Relaxed surfaces of CoInGa2B4O12 (R-3)

Miller indices refer to the conventional cell with roughly a = 4.6 Å, c = 28.8 Å. A slab's termination, or an adsorbate's site, needn't be the most stable one. Unless it was free, the lattice is the bulk crystal's, which may come from another functional.

A (01-18) slab with H2O added as an adsorbate (B24Co6Ga12H2In6O73), relaxed in r2SCAN with the first 40 atoms held:
123
Lattice="9.2069 0 0 0 14.3507 0 0 0 21.5394" pbc="T T F"
O 3.953 3.359 5.884
O 8.557 3.358 5.884
O 0.838 7.125 6.093
O 5.441 7.125 6.093
O 0.805 13.962 6.067
O 5.409 13.962 6.067
O 3.841 10.587 6.204
O 8.444 10.587 6.204
O 1.328 2.278 6.622
O 5.931 2.278 6.622
B 4.537 2.366 6.581
B 9.141 2.365 6.581
O 3.283 6.268 6.666
O 7.887 6.268 6.666
In 2.329 4.256 6.766
In 6.933 4.256 6.766
B 0.069 6.255 6.766
B 4.673 6.255 6.766
O 1.398 9.704 6.83
O 6.001 9.704 6.83
B 0.095 13.094 6.819
O 3.293 13.087 6.807
B 4.698 13.095 6.82
O 7.897 13.086 6.807
Ga 2.216 0.499 6.9
Ga 6.819 0.499 6.9
B 4.59 9.708 6.894
B 9.193 9.708 6.894
Ga 2.256 7.913 7.018
Ga 6.859 7.913 7.018
Co 2.378 11.387 6.999
Co 6.981 11.387 6.999
O 3.82 1.463 7.393
O 8.423 1.462 7.393
O 0.634 5.265 7.605
O 5.238 5.266 7.604
O 3.941 8.758 7.708
O 8.545 8.758 7.709
O 0.75 12.235 7.71
O 5.353 12.235 7.711
O 1.706 0.309 8.73
O 6.304 0.297 8.739
O 2.976 11.095 8.725
O 7.573 11.09 8.721
O 3.041 4.036 8.761
O 7.646 4.031 8.763
O 1.575 7.603 8.805
O 6.178 7.602 8.805
In 4.602 1.269 9.516
In 9.198 1.267 9.507
O 0.924 3.219 9.45
B 2.29 3.191 9.52
O 5.529 3.22 9.453
B 6.894 3.19 9.527
Ga 4.589 4.952 9.497
Ga 9.191 4.952 9.498
O 3.683 6.736 9.498
O 8.287 6.736 9.502
Co 0 8.441 9.511
Co 4.601 8.44 9.513
O 0.92 10.143 9.521
O 5.52 10.145 9.531
B 2.291 10.151 9.459
B 6.891 10.151 9.463
Ga 0.006 11.936 9.532
Ga 4.63 11.938 9.541
B 2.31 13.702 9.506
B 6.91 13.696 9.531
B 2.312 6.732 9.565
B 6.915 6.732 9.566
O 3.675 13.668 9.584
O 8.277 13.674 9.581
O 3.024 9.276 10.221
O 7.627 9.274 10.219
O 2.895 2.237 10.297
O 7.497 2.233 10.304
O 1.625 5.796 10.31
O 6.23 5.794 10.309
O 1.555 12.865 10.272
O 6.167 12.855 10.304
O 3.848 4.655 11.32
O 8.449 4.654 11.322
O 0.657 8.132 11.326
O 5.256 8.118 11.317
O 3.965 11.596 11.427
O 8.57 11.606 11.381
O 0.766 1.084 11.631
O 5.364 1.096 11.641
Co 2.222 5.5 12.032
Co 6.821 5.499 12.034
Ga 2.339 8.968 12.005
Ga 6.943 8.964 12.002
Ga 6.98 2.038 12.135
Ga 2.371 2.064 12.124
B 0.01 7.179 12.14
B 4.609 7.173 12.135
O 1.3 3.801 12.224
B 4.502 3.799 12.216
O 5.906 3.804 12.228
B 9.101 3.796 12.214
O 3.198 7.176 12.199
O 7.805 7.185 12.207
B 9.142 10.633 12.205
In 2.296 12.649 12.247
B 4.52 10.602 12.267
B 0.046 0.204 12.448
B 4.628 0.194 12.438
O 3.232 0.292 12.378
O 7.869 0.275 12.425
O 1.32 10.638 12.355
O 5.905 10.578 12.373
In 6.841 12.607 12.366
O 0.758 6.3 12.829
O 5.36 6.299 12.831
O 3.743 9.744 12.948
O 8.377 9.772 12.919
O 3.784 2.942 12.972
O 8.39 2.934 12.97
O 5.171 13.54 13.128
O 0.666 13.575 13.172
H 8.765 12.72 14.036
H 8.093 11.299 14.29
O 7.904 12.252 14.254

A (01-18) slab with H2O added as an adsorbate (B24Co6Ga12H2In6O73), relaxed in r2SCAN with the first 40 atoms held:
123
Lattice="9.2069 0 0 0 14.3507 0 0 0 21.5394" pbc="T T F"
O 3.953 3.359 5.884
O 8.557 3.358 5.884
O 0.838 7.125 6.093
O 5.441 7.125 6.093
O 0.805 13.962 6.067
O 5.409 13.962 6.067
O 3.841 10.587 6.204
O 8.444 10.587 6.204
O 1.328 2.278 6.622
O 5.931 2.278 6.622
B 4.537 2.366 6.581
B 9.141 2.365 6.581
O 3.283 6.268 6.666
O 7.887 6.268 6.666
In 2.329 4.256 6.766
In 6.933 4.256 6.766
B 0.069 6.255 6.766
B 4.673 6.255 6.766
O 1.398 9.704 6.83
O 6.001 9.704 6.83
B 0.095 13.094 6.819
O 3.293 13.087 6.807
B 4.698 13.095 6.82
O 7.897 13.086 6.807
Ga 2.216 0.499 6.9
Ga 6.819 0.499 6.9
B 4.59 9.708 6.894
B 9.193 9.708 6.894
Ga 2.256 7.913 7.018
Ga 6.859 7.913 7.018
Co 2.378 11.387 6.999
Co 6.981 11.387 6.999
O 3.82 1.463 7.393
O 8.423 1.462 7.393
O 0.634 5.265 7.605
O 5.238 5.266 7.604
O 3.941 8.758 7.708
O 8.545 8.758 7.709
O 0.75 12.235 7.71
O 5.353 12.235 7.711
O 1.704 0.311 8.727
O 6.309 0.313 8.727
O 2.969 11.074 8.739
O 7.574 11.09 8.723
O 3.047 4.03 8.761
O 7.648 4.027 8.76
O 1.577 7.608 8.808
O 6.175 7.609 8.811
O 0.931 3.215 9.448
In 4.602 1.267 9.511
In 9.204 1.267 9.51
B 2.295 3.186 9.522
O 5.531 3.217 9.453
B 6.896 3.186 9.524
Ga 9.195 4.949 9.487
Ga 4.59 4.955 9.492
O 3.685 6.742 9.511
O 8.284 6.733 9.497
Co 9.205 8.44 9.514
Co 4.591 8.45 9.536
O 0.912 10.143 9.538
B 2.29 10.136 9.508
O 5.519 10.15 9.538
B 6.889 10.153 9.467
Ga 0.016 11.93 9.522
Ga 4.609 11.93 9.529
B 2.306 13.702 9.501
B 6.913 13.702 9.499
B 2.314 6.744 9.575
B 6.912 6.734 9.563
O 3.67 13.671 9.576
O 8.277 13.67 9.571
O 7.631 9.283 10.229
O 2.9 2.23 10.301
O 7.502 2.229 10.301
O 1.631 5.79 10.303
O 6.229 5.792 10.306
O 3.015 9.277 10.287
O 1.554 12.863 10.266
O 6.157 12.865 10.261
O 3.856 4.645 11.317
O 8.456 4.643 11.31
O 0.646 8.101 11.296
O 5.27 8.125 11.34
O 4.005 11.649 11.433
O 8.543 11.632 11.411
O 0.781 1.078 11.635
O 5.386 1.081 11.641
Co 2.235 5.478 12.018
Co 6.826 5.488 12.027
Ga 6.959 8.981 12.006
Ga 2.385 2.04 12.128
Ga 6.992 2.039 12.13
B -0.001 7.146 12.075
B 4.625 7.163 12.144
O 1.31 3.79 12.215
B 4.509 3.789 12.213
O 5.913 3.793 12.224
B 9.112 3.788 12.203
O 3.221 7.156 12.217
O 7.801 7.175 12.195
Ga 2.328 8.967 12.206
B 9.152 10.682 12.24
O 1.324 10.696 12.325
B 4.566 10.654 12.266
In 2.294 12.653 12.256
In 6.865 12.658 12.255
B 0.068 0.175 12.449
O 3.277 0.273 12.417
O 7.88 0.266 12.411
O 5.963 10.631 12.357
B 4.67 0.187 12.46
O 0.742 6.27 12.805
O 5.378 6.283 12.835
O 8.417 9.778 12.944
O 3.792 2.932 12.97
O 8.4 2.931 12.966
O 3.809 9.807 12.961
O 0.655 13.536 13.144
O 5.255 13.552 13.167
H 0.559 9.003 13.9
H 1.274 7.612 14.003
O 1.446 8.575 13.989

A (01-18) slab with H2O added as an adsorbate (B24Co6Ga12H2In6O73), relaxed in r2SCAN with the first 40 atoms held:
123
Lattice="9.2069 0 0 0 14.3507 0 0 0 21.5394" pbc="T T F"
O 3.953 3.359 5.884
O 8.557 3.358 5.884
O 0.838 7.125 6.093
O 5.441 7.125 6.093
O 0.805 13.962 6.067
O 5.409 13.962 6.067
O 3.841 10.587 6.204
O 8.444 10.587 6.204
O 1.328 2.278 6.622
O 5.931 2.278 6.622
B 4.537 2.366 6.581
B 9.141 2.365 6.581
O 3.283 6.268 6.666
O 7.887 6.268 6.666
In 2.329 4.256 6.766
In 6.933 4.256 6.766
B 0.069 6.255 6.766
B 4.673 6.255 6.766
O 1.398 9.704 6.83
O 6.001 9.704 6.83
B 0.095 13.094 6.819
O 3.293 13.087 6.807
B 4.698 13.095 6.82
O 7.897 13.086 6.807
Ga 2.216 0.499 6.9
Ga 6.819 0.499 6.9
B 4.59 9.708 6.894
B 9.193 9.708 6.894
Ga 2.256 7.913 7.018
Ga 6.859 7.913 7.018
Co 2.378 11.387 6.999
Co 6.981 11.387 6.999
O 3.82 1.463 7.393
O 8.423 1.462 7.393
O 0.634 5.265 7.605
O 5.238 5.266 7.604
O 3.941 8.758 7.708
O 8.545 8.758 7.709
O 0.75 12.235 7.71
O 5.353 12.235 7.711
O 1.704 0.307 8.73
O 6.307 0.307 8.73
O 2.972 11.094 8.722
O 7.574 11.092 8.723
O 3.046 4.025 8.764
O 7.654 4.041 8.773
O 1.576 7.607 8.81
O 6.177 7.601 8.809
In 4.603 1.271 9.507
In 9.202 1.268 9.506
O 0.928 3.215 9.462
B 2.292 3.189 9.53
O 5.535 3.223 9.459
B 6.901 3.196 9.53
Ga 0.006 4.965 9.521
Ga 4.583 4.958 9.499
O 3.675 6.731 9.504
O 8.286 6.739 9.508
Co 0 8.443 9.516
Co 4.598 8.44 9.512
O 5.517 10.148 9.527
O 0.916 10.15 9.53
B 2.287 10.153 9.462
B 6.889 10.152 9.463
Ga 0.01 11.933 9.53
Ga 4.612 11.934 9.529
B 2.307 13.699 9.505
B 6.91 13.697 9.505
B 2.294 6.719 9.578
B 6.916 6.735 9.573
O 3.672 13.67 9.579
O 8.275 13.667 9.576
O 3.025 9.286 10.223
O 7.627 9.284 10.225
O 2.9 2.229 10.305
O 7.502 2.229 10.302
O 1.621 5.787 10.325
O 6.228 5.799 10.322
O 1.556 12.855 10.267
O 6.157 12.855 10.267
O 3.864 4.631 11.33
O 0.652 8.137 11.326
O 5.272 8.138 11.319
O 8.453 4.646 11.35
O 3.967 11.623 11.428
O 8.566 11.624 11.428
O 0.768 1.054 11.626
O 5.381 1.073 11.637
Co 6.83 5.5 12.043
Ga 2.332 8.981 12.006
Ga 6.954 8.978 12.012
Ga 2.363 2.024 12.119
Ga 6.998 2.014 12.129
Co 2.25 5.505 12.123
B 0.009 7.18 12.143
B 4.613 7.206 12.129
B 4.528 3.758 12.182
O 5.922 3.785 12.235
B 9.11 3.775 12.236
O 3.209 7.213 12.176
O 7.796 7.186 12.202
O 1.306 3.764 12.252
B 4.526 10.632 12.267
B 9.131 10.638 12.268
In 2.27 12.628 12.263
In 6.862 12.621 12.265
B 0.058 0.155 12.447
B 4.661 0.171 12.449
O 7.871 0.239 12.412
O 3.266 0.259 12.409
O 1.313 10.625 12.369
O 5.916 10.617 12.372
O 5.344 6.322 12.85
O 0.735 6.316 12.856
O 3.755 9.765 12.938
O 8.362 9.771 12.945
O 3.809 2.898 12.966
O 8.392 2.902 12.98
O 5.243 13.531 13.149
O 0.65 13.526 13.155
H 3.127 4.276 13.936
O 2.924 5.239 13.908
H 3.804 5.673 13.896

A (01-18) slab with NH3 added as an adsorbate (B24Co6Ga12H3In6NO72), relaxed in r2SCAN with the first 40 atoms held:
124
Lattice="9.2069 0 0 0 14.3507 0 0 0 21.5394" pbc="T T F"
O 3.953 3.359 5.884
O 8.557 3.358 5.884
O 0.838 7.125 6.093
O 5.441 7.125 6.093
O 0.805 13.962 6.067
O 5.409 13.962 6.067
O 3.841 10.587 6.204
O 8.444 10.587 6.204
O 1.328 2.278 6.622
O 5.931 2.278 6.622
B 4.537 2.366 6.581
B 9.141 2.365 6.581
O 3.283 6.268 6.666
O 7.887 6.268 6.666
In 2.329 4.256 6.766
In 6.933 4.256 6.766
B 0.069 6.255 6.766
B 4.673 6.255 6.766
O 1.398 9.704 6.83
O 6.001 9.704 6.83
B 0.095 13.094 6.819
O 3.293 13.087 6.807
B 4.698 13.095 6.82
O 7.897 13.086 6.807
Ga 2.216 0.499 6.9
Ga 6.819 0.499 6.9
B 4.59 9.708 6.894
B 9.193 9.708 6.894
Ga 2.256 7.913 7.018
Ga 6.859 7.913 7.018
Co 2.378 11.387 6.999
Co 6.981 11.387 6.999
O 3.82 1.463 7.393
O 8.423 1.462 7.393
O 0.634 5.265 7.605
O 5.238 5.266 7.604
O 3.941 8.758 7.708
O 8.545 8.758 7.709
O 0.75 12.235 7.71
O 5.353 12.235 7.711
O 1.703 0.291 8.742
O 6.311 0.309 8.729
O 2.97 11.093 8.723
O 7.581 11.094 8.725
O 3.043 4.033 8.762
O 7.645 4.038 8.759
O 1.574 7.602 8.805
O 6.179 7.604 8.805
O 5.529 3.22 9.449
In 0.002 1.267 9.516
In 4.597 1.266 9.508
O 0.926 3.221 9.451
B 2.291 3.191 9.525
B 6.895 3.192 9.518
Ga 4.589 4.952 9.497
Ga 9.193 4.952 9.497
O 3.683 6.737 9.501
O 8.286 6.736 9.499
Co 4.602 8.442 9.511
Co 9.203 8.44 9.513
O 0.916 10.147 9.531
O 5.523 10.144 9.524
B 2.287 10.153 9.463
B 6.894 10.152 9.46
Ga 0.029 11.94 9.547
Ga 4.609 11.935 9.538
B 2.307 13.694 9.54
B 6.915 13.7 9.503
B 2.312 6.732 9.565
B 6.915 6.733 9.565
O 3.675 13.671 9.588
O 8.28 13.667 9.581
O 3.023 9.274 10.217
O 7.627 9.277 10.223
O 2.896 2.235 10.302
O 7.502 2.239 10.294
O 1.627 5.793 10.308
O 6.228 5.796 10.309
O 1.565 12.858 10.319
O 6.16 12.861 10.267
O 3.847 4.656 11.32
O 8.452 4.655 11.32
O 0.652 8.115 11.315
O 5.26 8.128 11.323
O 3.973 11.605 11.397
O 8.565 11.603 11.435
O 0.765 1.099 11.638
O 5.37 1.094 11.623
Co 2.219 5.498 12.033
Co 6.824 5.5 12.032
Ga 2.339 8.963 11.997
Ga 6.94 8.968 12.007
Ga 2.383 2.04 12.13
Ga 6.978 2.059 12.118
B 0.005 7.171 12.135
B 4.612 7.178 12.138
O 1.303 3.804 12.228
B 4.499 3.8 12.216
O 5.904 3.803 12.225
B 9.105 3.799 12.215
O 3.201 7.182 12.204
O 7.801 7.176 12.201
B 4.536 10.629 12.228
In 6.884 12.647 12.247
B 9.122 10.601 12.266
B 0.032 0.201 12.443
O 3.273 0.289 12.434
O 7.843 0.291 12.377
O 1.298 10.572 12.363
O 5.923 10.627 12.371
In 2.266 12.606 12.382
B 4.66 0.207 12.45
O 0.758 6.3 12.834
O 5.361 6.302 12.832
O 3.77 9.758 12.922
O 3.785 2.945 12.977
O 8.387 2.942 12.972
O 8.347 9.743 12.951
O 0.589 13.568 13.154
O 5.281 13.584 13.168
N 3.085 12.221 14.421
H 3.984 12.712 14.439
H 3.235 11.226 14.566
H 2.465 12.59 15.132

A (01-18) slab with NH3 added as an adsorbate (B24Co6Ga12H3In6NO72), relaxed in r2SCAN with the first 40 atoms held:
124
Lattice="9.2069 0 0 0 14.3507 0 0 0 21.5394" pbc="T T F"
O 3.953 3.359 5.884
O 8.557 3.358 5.884
O 0.838 7.125 6.093
O 5.441 7.125 6.093
O 0.805 13.962 6.067
O 5.409 13.962 6.067
O 3.841 10.587 6.204
O 8.444 10.587 6.204
O 1.328 2.278 6.622
O 5.931 2.278 6.622
B 4.537 2.366 6.581
B 9.141 2.365 6.581
O 3.283 6.268 6.666
O 7.887 6.268 6.666
In 2.329 4.256 6.766
In 6.933 4.256 6.766
B 0.069 6.255 6.766
B 4.673 6.255 6.766
O 1.398 9.704 6.83
O 6.001 9.704 6.83
B 0.095 13.094 6.819
O 3.293 13.087 6.807
B 4.698 13.095 6.82
O 7.897 13.086 6.807
Ga 2.216 0.499 6.9
Ga 6.819 0.499 6.9
B 4.59 9.708 6.894
B 9.193 9.708 6.894
Ga 2.256 7.913 7.018
Ga 6.859 7.913 7.018
Co 2.378 11.387 6.999
Co 6.981 11.387 6.999
O 3.82 1.463 7.393
O 8.423 1.462 7.393
O 0.634 5.265 7.605
O 5.238 5.266 7.604
O 3.941 8.758 7.708
O 8.545 8.758 7.709
O 0.75 12.235 7.71
O 5.353 12.235 7.711
O 1.711 0.308 8.727
O 6.289 0.317 8.736
O 2.975 11.089 8.721
O 7.575 11.09 8.722
O 3.043 4.004 8.783
O 7.647 4.031 8.762
O 1.577 7.61 8.805
O 6.182 7.61 8.805
In 0.004 1.27 9.511
In 4.569 1.282 9.542
O 0.926 3.22 9.477
O 5.531 3.216 9.454
B 6.895 3.188 9.525
Ga 4.583 4.946 9.497
Ga 9.198 4.948 9.492
O 3.685 6.741 9.498
O 8.29 6.74 9.5
Co 0 8.445 9.514
Co 4.603 8.444 9.514
O 0.916 10.15 9.529
O 5.521 10.148 9.53
B 2.288 10.152 9.463
B 6.891 10.151 9.464
Ga 0.005 11.937 9.521
Ga 4.616 11.935 9.527
B 2.307 13.697 9.501
B 6.9 13.707 9.502
B 2.294 3.178 9.582
B 2.314 6.739 9.564
B 6.919 6.736 9.563
O 3.671 13.666 9.583
O 8.266 13.668 9.567
O 3.026 9.282 10.225
O 7.631 9.283 10.226
O 7.504 2.235 10.303
O 1.628 5.804 10.307
O 6.232 5.8 10.304
O 1.554 12.846 10.254
O 6.155 12.857 10.268
O 2.884 2.24 10.39
O 3.867 4.675 11.324
O 8.449 4.665 11.317
O 0.663 8.137 11.323
O 5.267 8.132 11.322
O 3.978 11.615 11.426
O 8.577 11.623 11.428
O 0.762 1.019 11.569
O 5.393 1.063 11.654
Co 2.228 5.514 12.028
Co 6.833 5.512 12.025
Ga 2.351 8.973 12.012
Ga 6.953 8.973 12.013
Ga 6.991 2.04 12.118
B 0.017 7.19 12.14
B 4.622 7.184 12.14
O 1.305 3.845 12.23
B 4.53 3.813 12.208
O 5.939 3.815 12.206
B 9.118 3.822 12.202
O 3.211 7.191 12.208
O 7.812 7.193 12.207
In 2.273 12.621 12.239
Ga 2.351 2.005 12.312
B 4.536 10.628 12.268
B 9.139 10.634 12.267
In 6.877 12.617 12.256
B 0.052 0.146 12.393
O 3.302 0.208 12.415
O 7.869 0.253 12.416
O 1.322 10.619 12.371
O 5.925 10.611 12.373
B 4.69 0.144 12.461
O 0.768 6.317 12.836
O 5.375 6.311 12.835
O 3.763 9.765 12.946
O 8.369 9.768 12.944
O 8.414 2.938 12.967
O 3.842 2.964 12.981
O 0.653 13.536 13.141
O 5.288 13.522 13.179
N 1.594 1.821 14.203
H 0.662 2.244 14.192
H 1.515 0.853 14.498
H 2.201 2.332 14.833

A (01-18) slab with NH3 added as an adsorbate (B24Co6Ga12H3In6NO72), relaxed in r2SCAN with the first 40 atoms held:
124
Lattice="9.2069 0 0 0 14.3507 0 0 0 21.5394" pbc="T T F"
O 3.953 3.359 5.884
O 8.557 3.358 5.884
O 0.838 7.125 6.093
O 5.441 7.125 6.093
O 0.805 13.962 6.067
O 5.409 13.962 6.067
O 3.841 10.587 6.204
O 8.444 10.587 6.204
O 1.328 2.278 6.622
O 5.931 2.278 6.622
B 4.537 2.366 6.581
B 9.141 2.365 6.581
O 3.283 6.268 6.666
O 7.887 6.268 6.666
In 2.329 4.256 6.766
In 6.933 4.256 6.766
B 0.069 6.255 6.766
B 4.673 6.255 6.766
O 1.398 9.704 6.83
O 6.001 9.704 6.83
B 0.095 13.094 6.819
O 3.293 13.087 6.807
B 4.698 13.095 6.82
O 7.897 13.086 6.807
Ga 2.216 0.499 6.9
Ga 6.819 0.499 6.9
B 4.59 9.708 6.894
B 9.193 9.708 6.894
Ga 2.256 7.913 7.018
Ga 6.859 7.913 7.018
Co 2.378 11.387 6.999
Co 6.981 11.387 6.999
O 3.82 1.463 7.393
O 8.423 1.462 7.393
O 0.634 5.265 7.605
O 5.238 5.266 7.604
O 3.941 8.758 7.708
O 8.545 8.758 7.709
O 0.75 12.235 7.71
O 5.353 12.235 7.711
O 1.703 0.313 8.725
O 6.308 0.314 8.725
O 2.968 11.071 8.741
O 7.574 11.09 8.723
O 3.048 4.028 8.76
O 7.649 4.026 8.759
O 1.578 7.611 8.81
O 6.176 7.609 8.811
O 0.931 3.214 9.447
In 4.601 1.267 9.509
In 9.203 1.267 9.509
B 2.295 3.185 9.521
O 5.532 3.217 9.453
B 6.897 3.186 9.524
Ga 9.195 4.95 9.488
Ga 4.591 4.955 9.491
O 3.686 6.741 9.508
O 8.286 6.734 9.5
Co -0.001 8.442 9.519
Co 4.59 8.451 9.538
O 0.912 10.144 9.544
B 2.29 10.135 9.514
O 5.518 10.15 9.538
B 6.889 10.153 9.466
Ga 0.014 11.929 9.522
Ga 4.606 11.929 9.527
B 2.305 13.704 9.498
B 6.911 13.703 9.497
B 2.315 6.744 9.573
B 6.914 6.735 9.565
O 3.669 13.672 9.574
O 8.275 13.671 9.569
O 7.63 9.283 10.227
O 2.9 2.229 10.3
O 7.501 2.228 10.301
O 1.631 5.789 10.299
O 6.23 5.793 10.308
O 3.014 9.277 10.295
O 1.551 12.865 10.261
O 6.153 12.867 10.258
O 3.86 4.64 11.314
O 8.455 4.635 11.306
O 0.647 8.109 11.312
O 5.272 8.126 11.342
O 8.545 11.64 11.408
O 3.995 11.651 11.429
O 0.779 1.076 11.634
O 5.383 1.079 11.64
Co 2.236 5.473 12.012
Co 6.833 5.488 12.028
Ga 6.96 8.982 12.005
Ga 2.384 2.039 12.126
Ga 6.991 2.04 12.129
B 0.005 7.147 12.093
B 4.631 7.155 12.137
O 1.31 3.784 12.211
B 4.511 3.786 12.212
O 5.915 3.79 12.226
B 9.112 3.784 12.202
O 3.231 7.14 12.203
O 7.803 7.175 12.204
Ga 2.307 8.948 12.224
B 9.141 10.686 12.248
In 2.282 12.655 12.247
In 6.862 12.656 12.248
O 1.314 10.706 12.347
B 4.558 10.662 12.264
O 3.275 0.272 12.42
O 7.877 0.267 12.415
O 5.952 10.636 12.352
B 0.065 0.178 12.454
B 4.669 0.185 12.46
O 0.743 6.256 12.795
O 5.386 6.282 12.838
O 8.391 9.792 12.941
O 3.792 2.932 12.972
O 8.4 2.931 12.969
O 3.8 9.823 12.972
O 0.654 13.545 13.156
O 5.255 13.552 13.168
N 1.575 8.577 14.1
H 0.641 8.99 14.141
H 1.51 7.587 14.308
H 2.193 9.045 14.753

A (01-18) slab with NH3 added as an adsorbate (B24Co6Ga12H3In6NO72), relaxed in r2SCAN with the first 40 atoms held:
124
Lattice="9.2069 0 0 0 14.3507 0 0 0 21.5394" pbc="T T F"
O 3.953 3.359 5.884
O 8.557 3.358 5.884
O 0.838 7.125 6.093
O 5.441 7.125 6.093
O 0.805 13.962 6.067
O 5.409 13.962 6.067
O 3.841 10.587 6.204
O 8.444 10.587 6.204
O 1.328 2.278 6.622
O 5.931 2.278 6.622
B 4.537 2.366 6.581
B 9.141 2.365 6.581
O 3.283 6.268 6.666
O 7.887 6.268 6.666
In 2.329 4.256 6.766
In 6.933 4.256 6.766
B 0.069 6.255 6.766
B 4.673 6.255 6.766
O 1.398 9.704 6.83
O 6.001 9.704 6.83
B 0.095 13.094 6.819
O 3.293 13.087 6.807
B 4.698 13.095 6.82
O 7.897 13.086 6.807
Ga 2.216 0.499 6.9
Ga 6.819 0.499 6.9
B 4.59 9.708 6.894
B 9.193 9.708 6.894
Ga 2.256 7.913 7.018
Ga 6.859 7.913 7.018
Co 2.378 11.387 6.999
Co 6.981 11.387 6.999
O 3.82 1.463 7.393
O 8.423 1.462 7.393
O 0.634 5.265 7.605
O 5.238 5.266 7.604
O 3.941 8.758 7.708
O 8.545 8.758 7.709
O 0.75 12.235 7.71
O 5.353 12.235 7.711
O 1.703 0.306 8.729
O 6.308 0.306 8.73
O 2.972 11.094 8.721
O 7.575 11.093 8.723
O 3.048 4.024 8.765
O 7.656 4.043 8.775
O 1.577 7.611 8.809
O 6.176 7.601 8.809
In 4.604 1.272 9.507
In 9.202 1.269 9.506
O 0.929 3.214 9.463
B 2.293 3.187 9.529
O 5.535 3.227 9.466
B 6.902 3.199 9.532
Ga 0.012 4.967 9.521
Ga 4.578 4.96 9.511
O 3.673 6.731 9.507
O 8.284 6.739 9.508
Co -0.001 8.441 9.515
Co 4.597 8.439 9.512
O 0.916 10.15 9.53
O 5.517 10.148 9.527
B 2.286 10.153 9.46
B 6.889 10.152 9.462
Ga 0.01 11.933 9.528
Ga 4.613 11.933 9.527
B 2.308 13.699 9.505
B 6.91 13.697 9.506
B 2.29 6.714 9.576
B 6.915 6.734 9.573
O 3.673 13.669 9.576
O 8.275 13.667 9.578
O 3.026 9.288 10.222
O 7.627 9.285 10.224
O 2.9 2.226 10.302
O 7.503 2.232 10.304
O 1.621 5.78 10.315
O 6.227 5.799 10.322
O 1.556 12.854 10.266
O 6.158 12.853 10.266
O 0.656 8.132 11.326
O 5.269 8.14 11.319
O 3.856 4.636 11.353
O 8.458 4.648 11.356
O 3.968 11.622 11.428
O 8.568 11.622 11.43
O 0.771 1.055 11.628
O 5.387 1.056 11.628
Co 6.831 5.501 12.043
Ga 2.339 8.982 12
Ga 6.951 8.979 12.007
Ga 2.371 2.022 12.117
Ga 6.99 2.018 12.127
B 0.007 7.187 12.147
B 4.618 7.204 12.134
B 4.521 3.755 12.201
O 5.921 3.788 12.242
B 9.108 3.77 12.237
Co 2.252 5.502 12.15
O 3.213 7.217 12.192
O 7.796 7.188 12.199
O 1.303 3.76 12.266
B 4.528 10.636 12.27
B 9.131 10.637 12.271
In 2.268 12.627 12.26
In 6.866 12.625 12.262
B 0.06 0.156 12.447
O 3.27 0.246 12.403
B 4.664 0.163 12.446
O 7.873 0.241 12.413
O 1.314 10.622 12.372
O 5.918 10.62 12.375
O 5.363 6.33 12.85
O 0.732 6.337 12.885
O 3.755 9.77 12.944
O 8.362 9.766 12.945
O 3.823 2.866 12.955
O 8.386 2.902 12.985
O 0.652 13.527 13.158
O 5.249 13.529 13.156
N 2.834 5.283 13.957
H 3.776 5.666 14.047
H 2.848 4.298 14.207
H 2.173 5.802 14.526
